Relaxed point defects in Ge2Si17 (Imma)

Each is one defect in a periodic cell, named by the atoms that it adds and removes. Nearby atoms may have rearranged, and its site needn't be the most stable one. Unless it was free, the lattice is the bulk crystal's, which may come from another functional.

One interstitial Si atom (Ge36Si307, charge +1, atomic moments summing to 0.3 μB), loosely relaxed in r2SCAN:
343
Lattice="11.5953 0 0 0 11.5969 0 5.7976 5.7985 51.9341" pbc="T T T"
Ge 3.867 0.966 0.722
Ge 7.732 0.966 0.721
Ge 11.597 0.966 0.722
Ge 3.867 4.831 0.722
Ge 7.732 4.831 0.722
Ge 11.596 4.832 0.721
Ge 3.867 8.697 0.722
Ge 7.732 8.697 0.721
Ge 11.597 8.698 0.722
Ge 1.934 0.963 2.183
Ge 5.8 0.964 2.182
Ge 9.664 0.963 2.182
Ge 1.934 4.83 2.182
Ge 5.799 4.829 2.182
Ge 9.664 4.829 2.182
Ge 1.935 8.695 2.182
Ge 5.8 8.695 2.182
Ge 9.664 8.694 2.182
Si 1.934 2.897 3.584
Si 5.8 2.896 3.585
Si 9.665 2.896 3.584
Si 1.935 6.762 3.584
Si 5.799 6.762 3.584
Si 9.665 6.762 3.585
Si 1.935 10.627 3.585
Si 5.8 10.628 3.585
Si 9.664 10.627 3.584
Si 3.867 2.897 4.934
Si 7.733 2.898 4.934
Si 11.597 2.898 4.933
Si 3.867 6.762 4.934
Si 7.732 6.763 4.933
Si 11.597 6.762 4.933
Si 3.867 10.629 4.934
Si 7.732 10.628 4.933
Si 11.597 10.629 4.933
Si 3.866 0.965 6.29
Si 7.731 0.965 6.289
Si 11.596 0.965 6.289
Si 3.865 4.83 6.29
Si 7.732 4.831 6.29
Si 11.596 4.83 6.29
Si 3.866 8.696 6.289
Si 7.733 8.696 6.289
Si 11.596 8.696 6.288
Si 1.933 0.964 7.644
Si 5.799 0.964 7.644
Si 9.664 0.964 7.644
Si 1.933 4.829 7.645
Si 5.798 4.83 7.644
Si 9.664 4.829 7.645
Si 1.932 8.696 7.643
Si 5.799 8.696 7.642
Si 9.665 8.696 7.644
Si 1.935 2.896 8.998
Si 5.799 2.897 8.997
Si 9.664 2.896 8.999
Si 1.933 6.764 8.996
Si 5.801 6.764 8.996
Si 9.664 6.763 8.997
Si 1.933 10.627 8.997
Si 5.8 10.627 8.997
Si 9.663 10.628 8.998
Si 3.867 6.765 10.347
Si 3.867 10.624 10.349
Si 3.867 2.898 10.352
Si 7.731 2.897 10.353
Si 11.597 2.897 10.352
Si 7.732 6.763 10.352
Si 11.596 6.763 10.351
Si 7.731 10.627 10.353
Si 11.596 10.627 10.352
Si 3.866 4.835 11.701
Si 7.732 4.83 11.707
Si 11.596 4.831 11.706
Si 3.867 8.694 11.707
Si 7.731 8.694 11.709
Si 11.596 8.695 11.708
Si 3.867 12.557 11.7
Si 7.732 12.56 11.706
Si 11.596 12.559 11.705
Si 1.936 4.834 13.056
Si 5.796 4.834 13.055
Si 9.664 4.83 13.061
Si 1.935 8.694 13.063
Si 5.799 8.696 13.064
Si 9.664 8.695 13.065
Si 1.937 12.556 13.053
Si 5.797 12.556 13.055
Si 9.665 12.56 13.061
Si 1.945 2.896 14.396
Si 5.789 2.897 14.397
Si 9.665 2.896 14.414
Si 1.936 6.762 14.418
Si 5.796 6.762 14.417
Si 9.665 6.761 14.421
Si 1.938 10.628 14.416
Si 5.797 10.628 14.419
Si 9.664 10.629 14.42
Si 7.718 2.896 15.749
Si 11.612 2.892 15.749
Si 3.867 2.895 15.763
Si 3.865 6.759 15.778
Si 7.73 6.758 15.773
Si 11.598 6.755 15.777
Si 3.867 10.628 15.779
Si 7.731 10.632 15.776
Si 11.6 10.63 15.771
Si 3.862 4.821 17.127
Si 7.712 4.817 17.115
Si 11.616 4.812 17.117
Si 3.868 8.693 17.133
Si 7.714 8.693 17.128
Si 11.617 8.695 17.126
Si 3.872 12.565 17.128
Si 7.715 12.574 17.118
Si 11.616 12.569 17.116
Si 9.664 4.755 18.429
Si 9.666 12.63 18.432
Si 5.791 4.815 18.485
Si 13.532 4.824 18.495
Si 5.794 8.684 18.498
Si 9.665 8.693 18.461
Si 13.536 8.699 18.497
Si 5.799 12.561 18.495
Si 13.538 12.569 18.485
Si 5.768 6.744 19.843
Si 9.655 6.69 19.808
Si 13.537 6.764 19.846
Si 5.791 10.62 19.845
Si 13.561 10.64 19.842
Si 9.676 10.692 19.813
Si 5.798 2.894 19.857
Si 9.664 2.895 19.859
Si 13.531 2.895 19.857
Si 3.866 2.893 21.219
Si 7.731 2.889 21.213
Si 11.597 2.9 21.212
Si 7.693 6.727 21.215
Si 11.618 6.746 21.23
Si 3.854 6.753 21.227
Si 3.879 10.632 21.228
Si 7.708 10.637 21.228
Si 11.639 10.658 21.213
Si 9.657 8.683 21.267
Si 3.868 4.823 22.581
Si 7.728 4.806 22.591
Si 11.596 4.818 22.597
Si 3.866 8.692 22.567
Si 7.644 8.665 22.643
Si 11.68 8.723 22.638
Si 3.865 12.562 22.583
Si 7.732 12.567 22.596
Si 11.597 12.579 22.59
Si 5.794 4.829 23.947
Si 9.66 4.823 23.944
Si 13.537 4.831 23.945
Si 5.791 12.555 23.946
Si 9.667 12.564 23.946
Si 13.531 12.556 23.946
Si 5.715 8.707 24.006
Si 9.663 8.693 23.978
Si 13.609 8.68 24.003
Si 5.798 2.894 25.305
Si 9.662 2.896 25.309
Si 13.526 2.895 25.304
Si 9.663 6.743 25.314
Si 13.54 6.74 25.332
Si 5.79 6.75 25.319
Si 5.784 10.648 25.335
Si 9.664 10.643 25.316
Si 13.534 10.635 25.319
Si 3.869 6.748 26.691
Si 7.726 6.759 26.668
Si 11.598 6.759 26.671
Si 3.858 10.639 26.692
Si 7.726 10.626 26.671
Si 11.599 10.626 26.67
Si 3.864 14.491 26.664
Si 7.729 14.491 26.665
Si 11.595 14.491 26.664
Si 3.866 4.816 28.036
Si 7.728 4.824 28.024
Si 11.593 4.824 28.026
Si 3.864 8.693 28.028
Si 7.728 8.691 28.022
Si 11.594 8.693 28.023
Si 3.861 12.571 28.038
Si 7.73 12.561 28.026
Si 11.595 12.561 28.025
Si 5.799 4.823 29.386
Si 9.66 4.825 29.381
Si 13.525 4.824 29.383
Si 5.797 8.693 29.382
Si 9.661 8.693 29.378
Si 13.526 8.693 29.381
Si 5.798 12.562 29.384
Si 9.663 12.561 29.38
Si 13.523 12.564 29.387
Si 5.797 6.759 30.737
Si 9.662 6.76 30.734
Si 13.526 6.759 30.736
Si 5.798 10.627 30.737
Si 9.662 10.626 30.734
Si 13.525 10.627 30.737
Si 5.8 14.49 30.744
Si 9.662 14.491 30.739
Si 13.523 14.494 30.744
Si 3.863 6.762 32.092
Si 7.73 6.762 32.091
Si 11.593 6.762 32.091
Si 3.864 10.627 32.091
Si 7.73 10.627 32.091
Si 11.593 10.627 32.093
Si 3.864 14.494 32.095
Si 7.731 14.492 32.097
Si 11.592 14.493 32.097
Si 3.865 4.83 33.448
Si 7.73 4.83 33.447
Si 11.593 4.831 33.448
Si 3.864 8.695 33.447
Si 7.73 8.695 33.447
Si 11.593 8.694 33.448
Si 3.864 12.56 33.447
Si 7.73 12.559 33.449
Si 11.594 12.559 33.449
Si 5.797 4.829 34.803
Si 9.661 4.83 34.804
Si 13.526 4.828 34.802
Si 5.797 8.695 34.802
Si 9.661 8.694 34.804
Si 13.527 8.694 34.802
Si 5.796 12.56 34.802
Si 9.662 12.56 34.804
Si 13.527 12.56 34.803
Si 5.797 6.762 36.157
Si 9.662 6.762 36.158
Si 13.527 6.761 36.156
Si 5.797 10.627 36.157
Si 9.662 10.627 36.158
Si 13.528 10.627 36.157
Si 5.796 14.493 36.156
Si 9.662 14.493 36.157
Si 13.528 14.493 36.157
Si 7.729 6.762 37.512
Si 11.595 6.761 37.511
Si 15.459 6.762 37.511
Si 7.729 10.627 37.512
Si 11.595 10.627 37.512
Si 15.46 10.627 37.512
Si 7.729 14.493 37.511
Si 11.595 14.493 37.511
Si 15.46 14.492 37.513
Si 7.73 4.829 38.866
Si 11.595 4.829 38.866
Si 15.46 4.829 38.866
Si 7.731 8.695 38.866
Si 11.595 8.694 38.865
Si 15.46 8.695 38.866
Si 7.73 12.56 38.866
Si 11.595 12.561 38.866
Si 15.46 12.559 38.867
Si 5.798 4.83 40.22
Si 9.663 4.83 40.22
Si 13.528 4.831 40.22
Si 5.798 8.696 40.22
Si 9.664 8.696 40.22
Si 13.527 8.696 40.22
Si 5.798 12.561 40.22
Si 9.663 12.561 40.22
Si 13.527 12.56 40.221
Si 5.797 6.763 41.574
Si 9.663 6.763 41.575
Si 13.528 6.764 41.575
Si 5.798 10.629 41.574
Si 9.662 10.629 41.575
Si 13.529 10.628 41.575
Si 5.798 14.494 41.574
Si 9.663 14.494 41.574
Si 13.527 14.495 41.574
Si 7.73 6.764 42.929
Si 11.595 6.764 42.929
Si 15.46 6.764 42.929
Si 7.729 10.63 42.929
Si 11.595 10.63 42.928
Si 15.461 10.63 42.93
Si 7.73 14.495 42.929
Si 11.595 14.495 42.929
Si 15.46 14.495 42.928
Si 7.731 8.697 44.283
Si 11.596 8.698 44.283
Si 15.461 8.697 44.283
Si 7.73 12.563 44.284
Si 11.596 12.563 44.283
Si 15.461 12.564 44.283
Si 7.73 16.428 44.283
Si 11.596 16.428 44.283
Si 15.461 16.428 44.283
Si 5.798 8.698 45.638
Si 9.663 8.697 45.637
Si 13.528 8.698 45.638
Si 5.798 12.563 45.638
Si 9.663 12.563 45.638
Si 13.528 12.563 45.638
Si 5.798 16.429 45.638
Si 9.663 16.429 45.637
Si 13.528 16.429 45.638
Si 5.797 6.765 46.994
Si 9.662 6.765 46.993
Si 13.527 6.765 46.994
Si 5.797 10.63 46.994
Si 9.662 10.631 46.993
Si 13.527 10.631 46.994
Si 5.797 14.496 46.994
Si 9.662 14.496 46.993
Si 13.527 14.496 46.993
Si 7.73 6.766 48.342
Si 11.595 6.766 48.342
Si 15.46 6.766 48.342
Si 7.73 10.632 48.342
Si 11.595 10.632 48.342
Si 15.46 10.632 48.342
Si 7.73 14.497 48.342
Si 11.595 14.497 48.342
Si 15.46 14.497 48.342
Ge 7.731 8.699 49.744
Ge 11.596 8.7 49.744
Ge 15.462 8.7 49.744
Ge 7.731 12.565 49.744
Ge 11.596 12.565 49.744
Ge 15.462 12.565 49.744
Ge 7.731 16.43 49.744
Ge 11.596 16.43 49.744
Ge 15.461 16.43 49.744
Ge 5.799 8.697 51.204
Ge 9.664 8.697 51.204
Ge 13.529 8.698 51.203
Ge 5.799 12.564 51.204
Ge 9.664 12.563 51.204
Ge 13.529 12.563 51.204
Ge 5.799 16.429 51.204
Ge 9.664 16.429 51.204
Ge 13.529 16.429 51.204
